Relaxed structures: P63mc CdS(10-10) on I-42d CuInSe2(101)

4 cells of CdS(10-10) on 3 of CuInSe2(101), with [2-42-3] along [1-3-1]; the film is strained by +4.6% and −4.0% in the plane and −0.8% along its normal. The learned potential PET-MAD placed the film on the substrate, for up to three pairs of terminations. DFT then relaxed up to 6 Å on each side of the interface, with the rest of the substrate held and the rest of the film rigid, and the same atoms of each slab alone.

The interface (48 Cd, 30 Cu, 30 In, 48 S and 60 Se atoms), relaxed in r2SCAN+rVV10:
216
Lattice="8.6791 6.4874 0 -8.6791 6.4874 0 0 0 60.48" pbc="T T F"
Se -4.401 5.8 7.256
Se 1.385 5.8 7.256
Se 7.171 5.8 7.256
Se -1.185 3.359 8.424
Se -4.078 9.846 8.424
Se 1.708 9.846 8.424
In -5.349 7.661 8.632
In 0.437 7.661 8.632
In 6.223 7.661 8.632
In -2.87 5.156 9.198
In 2.916 5.156 9.198
In 0.023 11.643 9.198
Se -7.359 7.267 10.159
Se -1.573 7.267 10.159
Se 4.214 7.267 10.159
Cu -0.144 2.715 10.481
Cu -3.037 9.202 10.481
Cu 2.749 9.202 10.481
Se -4.494 4.567 11.194
Se 1.292 4.567 11.194
Se -1.601 11.055 11.194
Cu -5.768 6.517 11.823
Cu 0.018 6.517 11.823
Cu 5.804 6.517 11.823
Se -1.458 1.921 12.35
Se -4.351 8.408 12.35
Se 1.434 8.408 12.35
In -2.893 3.944 13.145
In 2.893 3.944 13.145
In 0 10.431 13.145
Se -7.058 5.888 13.792
Se -1.272 5.888 13.792
Se 4.514 5.888 13.792
In 0 1.345 14.44
In -2.893 7.833 14.44
In 2.893 7.833 14.44
Se -4.34 3.368 15.243
Se 1.446 3.368 15.243
Se -1.446 9.855 15.243
Cu -5.786 5.234 15.734
Cu 0 5.234 15.734
Cu 5.786 5.234 15.734
Se -4.514 7.178 16.382
Se 1.272 7.178 16.382
Se 7.058 7.178 16.382
Cu -2.893 2.635 17.029
Cu 2.893 2.635 17.029
Cu 0 9.123 17.029
Se -1.447 4.502 17.52
Se 4.34 4.502 17.52
Se 1.446 10.989 17.52
In 0 0.037 18.324
In -2.893 6.524 18.324
In 2.893 6.524 18.324
Se 1.621 1.981 18.971
Se -1.272 8.469 18.971
Se 4.514 8.469 18.971
In 0 3.926 19.619
In -2.893 10.413 19.619
In 2.893 10.413 19.619
Se -4.34 5.948 20.422
Se 1.447 5.948 20.422
Se 7.233 5.948 20.422
Cu -5.786 7.814 20.913
Cu 0 7.814 20.913
Cu 5.786 7.814 20.913
Se -1.621 3.271 21.561
Se 4.165 3.271 21.561
Se 1.272 9.759 21.561
Cu -2.893 5.216 22.208
Cu 2.893 5.216 22.208
Cu 0 11.703 22.208
Se -7.233 7.082 22.699
Se -1.446 7.082 22.699
Se 4.339 7.082 22.699
In 0 2.617 23.503
In -2.893 9.104 23.503
In 2.893 9.104 23.503
Se -4.165 4.561 24.15
Se 1.621 4.561 24.15
Se -1.272 11.049 24.15
In -5.786 6.506 24.797
In 0 6.506 24.797
In 5.786 6.506 24.797
Se -1.446 2.041 25.601
Se -4.339 8.528 25.601
Se 1.447 8.528 25.601
Cu -2.893 3.907 26.092
Cu 2.893 3.907 26.092
Cu 0 10.395 26.092
Se -7.407 5.852 26.739
Se -1.621 5.852 26.739
Se 4.165 5.851 26.739
Cu -0.009 1.304 27.399
Cu 2.902 7.805 27.384
Cu -2.991 7.73 27.455
Se -1.507 9.631 27.809
Se 1.492 3.127 27.881
Se 4.341 9.675 27.867
In 0.029 5.143 28.632
In -5.712 5.261 28.628
In 5.743 5.141 28.676
Se 7.218 7.204 29.246
Se 1.633 7.093 29.306
Se -4.056 7.061 29.501
In -0.044 9.03 29.856
In 2.962 2.498 29.973
In -2.999 2.688 30.055
Se 1.389 11.098 30.604
Cu -8.402 6.656 30.663
Se 4.404 4.528 30.841
Se -1.384 4.648 30.775
Cu 3.251 6.591 30.957
Se 1.219 1.971 31.801
Se 4.102 8.517 32.024
Se -1.139 8.445 32.129
Cu 0.421 4.167 32.244
Cu -2.25 6.363 32.224
Cu -2.613 10.232 32.466
Cu 2.428 10.133 32.567
S 1.321 5.334 33.876
S -3.001 5.159 34.02
Cd 5.582 7.648 34.14
Cd 1.159 7.897 34.073
S 5.729 5.101 34.19
Cd -7.282 7.339 34.165
S 1.403 11.301 34.209
Cd -3.022 7.647 34.531
S -0.832 1.866 35.13
Cd -0.776 4.463 35.111
Cd 3.412 4.548 35.147
S -5.261 8.446 35.267
Cd -5.051 4.346 35.37
S 3.414 8.291 35.384
Cd -0.852 10.915 35.426
S -0.868 8.388 35.548
Cd -0.837 1.27 37.617
S -0.83 4.994 37.649
S 3.497 5.046 37.684
Cd -5.18 7.704 37.7
S -5.155 5.159 37.763
Cd 3.508 7.575 37.783
S -0.825 11.702 37.819
Cd -0.823 7.506 37.881
S 1.338 1.877 38.831
S -3.002 8.364 38.831
S 1.338 8.364 38.831
S 5.677 8.364 38.831
Cd -3.003 4.41 38.87
Cd 1.336 4.41 38.87
Cd 5.676 4.41 38.87
Cd 1.336 10.897 38.87
Cd 1.337 1.165 41.267
S -3.003 5.118 41.305
S 1.337 5.118 41.305
S 5.676 5.118 41.305
Cd -3.002 7.652 41.267
Cd 1.337 7.652 41.267
Cd 5.677 7.652 41.267
S 1.337 11.606 41.305
S -0.832 1.877 42.398
Cd -5.173 4.41 42.436
Cd -0.834 4.41 42.436
Cd 3.506 4.41 42.436
S -5.171 8.364 42.398
S -0.832 8.364 42.398
S 3.508 8.364 42.398
Cd -0.834 10.897 42.436
Cd -0.832 1.165 44.833
Cd -5.172 7.652 44.833
Cd -0.832 7.652 44.833
Cd 3.507 7.652 44.833
S -5.173 5.118 44.871
S -0.833 5.118 44.871
S 3.506 5.118 44.871
S -0.833 11.606 44.871
S 1.338 1.877 45.963
Cd -3.003 4.41 46.002
Cd 1.336 4.41 46.002
Cd 5.676 4.41 46.002
S -3.002 8.364 45.963
S 1.338 8.364 45.963
S 5.677 8.364 45.963
Cd 1.336 10.897 46.002
Cd 1.337 1.165 48.399
S -3.003 5.118 48.437
S 1.337 5.118 48.437
S 5.676 5.118 48.437
Cd -3.002 7.652 48.399
Cd 1.337 7.652 48.399
Cd 5.677 7.652 48.399
S 1.337 11.606 48.437
S -0.832 1.831 49.546
Cd -5.173 4.367 49.497
Cd -0.833 4.367 49.497
Cd 3.506 4.367 49.497
S -5.171 8.319 49.546
S -0.832 8.319 49.546
S 3.508 8.319 49.546
Cd -0.833 10.854 49.497
S -5.17 5.083 51.949
S -0.831 5.083 51.949
S 3.509 5.083 51.949
S -0.831 11.57 51.949
Cd -0.832 1.174 52.059
Cd -5.171 7.661 52.059
Cd -0.832 7.661 52.059
Cd 3.508 7.661 52.059
Cd -3.001 4.013 52.546
Cd 1.339 4.013 52.546
Cd -3.001 10.5 52.546
Cd 1.339 10.5 52.546
S 1.338 1.699 53.239
S -3.002 8.186 53.239
S 1.338 8.186 53.239
S 5.678 8.186 53.239

The strained slab of P63mc CdS(10-10) alone (48 Cd and 48 S atoms), relaxed in r2SCAN+rVV10:
96
Lattice="8.6791 6.4874 0 -8.6791 6.4874 0 0 0 33.6" pbc="T T F"
S -3.008 4.953 7.199
S 1.332 4.953 7.199
S 5.671 4.953 7.199
S 1.332 11.441 7.198
Cd -7.346 7.267 7.888
Cd -3.007 7.266 7.889
Cd 1.333 7.266 7.889
Cd 5.672 7.265 7.89
Cd -5.178 4.428 8.374
Cd -0.838 4.43 8.374
Cd 3.502 4.429 8.375
Cd -0.838 10.917 8.375
S -0.836 1.852 8.489
S -5.177 8.339 8.489
S -0.837 8.339 8.489
S 3.502 8.337 8.49
Cd -0.839 1.135 10.936
S -5.179 5.087 10.886
S -0.84 5.087 10.886
S 3.5 5.087 10.886
Cd -5.179 7.622 10.937
Cd -0.839 7.622 10.937
Cd 3.5 7.621 10.937
S -0.84 11.575 10.887
S 1.331 1.886 11.995
Cd -3.011 4.419 12.034
Cd 1.329 4.418 12.034
Cd 5.668 4.418 12.034
S -3.009 8.373 11.995
S 1.331 8.373 11.995
S 5.67 8.373 11.995
Cd 1.329 10.906 12.034
Cd 1.33 1.173 14.43
Cd -3.01 7.661 14.43
Cd 1.33 7.661 14.43
Cd 5.67 7.661 14.43
S -3.01 5.127 14.469
S 1.329 5.127 14.469
S 5.669 5.127 14.469
S 1.329 11.614 14.469
S -0.839 1.886 15.561
Cd -5.18 4.418 15.599
Cd -0.841 4.419 15.599
Cd 3.499 4.418 15.599
S -5.179 8.373 15.561
S -0.839 8.373 15.561
S 3.5 8.373 15.561
Cd -0.841 10.906 15.599
Cd -0.84 1.173 17.996
S -5.18 5.127 18.035
S -0.84 5.127 18.035
S 3.499 5.127 18.035
Cd -5.179 7.661 17.996
Cd -0.84 7.661 17.996
Cd 3.5 7.661 17.996
S -0.84 11.614 18.035
S 1.331 1.886 19.127
S -3.009 8.373 19.127
S 1.331 8.373 19.127
S 5.67 8.373 19.127
Cd -3.011 4.419 19.165
Cd 1.329 4.418 19.165
Cd 5.668 4.418 19.165
Cd 1.329 10.906 19.165
Cd 1.33 1.173 21.562
S -3.01 5.127 21.601
S 1.329 5.127 21.601
S 5.669 5.127 21.601
Cd -3.01 7.661 21.562
Cd 1.33 7.661 21.562
Cd 5.67 7.661 21.562
S 1.329 11.614 21.601
S -0.839 1.84 22.709
Cd -5.18 4.376 22.66
Cd -0.84 4.376 22.66
Cd 3.499 4.376 22.66
S -5.178 8.328 22.709
S -0.839 8.328 22.709
S 3.501 8.328 22.709
Cd -0.84 10.863 22.66
S -5.177 5.092 25.112
S -0.838 5.092 25.112
S 3.502 5.092 25.112
S -0.838 11.579 25.112
Cd -0.839 1.183 25.223
Cd -5.179 7.67 25.223
Cd -0.839 7.67 25.223
Cd 3.5 7.67 25.223
Cd -3.008 4.021 25.709
Cd 1.332 4.021 25.709
Cd -3.008 10.509 25.709
Cd 1.332 10.509 25.709
S 1.331 1.708 26.402
S -3.009 8.195 26.402
S 1.331 8.195 26.402
S 5.67 8.195 26.402
